Relaxed point defects in DyFe2Si2 (I4/mmm)

Each is one defect in a periodic cell, named by the atoms that it adds and removes. Nearby atoms may have rearranged, and its site needn't be the most stable one. Unless it was free, the lattice is the bulk crystal's, which may come from another functional.

One interstitial H atom (Dy2Fe4HSi4, net moment 10 μB), relaxed in r2SCAN with the lattice free:
11
Lattice="3.8661 3.8937 0 3.8649 -3.8926 0 -1.9325 1.9463 -5.2135" pbc="T T T"
H 3.866 1.911 -4.321
Si 3.874 -0.094 -4.081
Si -0.009 0.023 -4.081
Fe 1.933 -0.036 -2.68
Fe 0 1.91 -2.659
Fe 3.866 1.911 -2.706
Fe 1.933 3.857 -2.672
Si 1.941 1.911 -1.274
Si 5.79 1.911 -1.274
Dy 3.849 -0.046 -0.096
Dy 3.882 3.868 -0.096
